Relaxed structures: Pnma Ca2Sn(100) on P63mc GaN(10-10)

1 cell of Ca2Sn(100) on 3 of GaN(10-10), with [010] along [0001]; the film is strained by +2.8% and +0.2% in the plane and −2.5% along its normal. The learned potential PET-MAD placed the film on the substrate, for up to three pairs of terminations. DFT then relaxed up to 6 Å on each side of the interface, with the rest of the substrate held and the rest of the film rigid, and the same atoms of each slab alone.

The strained slab of Pnma Ca2Sn(100) alone (24 Ca and 12 Sn atoms), relaxed in r2SCAN+rVV10:
36
Lattice="0 5.1828 0 -9.5471 0 0 0 0 35.84" pbc="T T F"
Ca -3.24 0.283 6.802
Ca -9.042 0.282 7.43
Sn -1.44 2.874 7.975
Sn -6.085 0.282 8.341
Ca -4.532 2.874 8.992
Ca -8.076 2.874 9.923
Ca -2.139 0.281 10.354
Ca -5.795 0.28 11.497
Sn -8.869 0.285 12.108
Sn -4.098 2.875 12.166
Ca -1.013 2.872 12.807
Ca -6.899 2.858 13.908
Ca -3.292 0.295 14.228
Ca -9.175 0.279 15.323
Sn -6.09 0.276 15.969
Sn -1.316 2.869 16.017
Ca -4.4 2.871 16.66
Ca -8.064 2.885 17.758
Ca -2.127 0.267 18.078
Ca -5.784 0.281 19.178
Sn -8.869 0.285 19.818
Sn -4.098 2.875 19.876
Ca -1.013 2.872 20.517
Ca -6.899 2.858 21.618
Ca -3.292 0.295 21.938
Ca -9.175 0.279 23.033
Sn -6.09 0.276 23.679
Sn -1.316 2.869 23.727
Ca -4.393 2.873 24.321
Ca -8.032 2.867 25.466
Ca -2.124 0.277 25.902
Ca -5.633 0.278 26.827
Sn -4.071 2.869 27.476
Sn -8.725 0.275 27.83
Ca -1.125 2.867 28.373
Ca -6.911 2.869 29.009
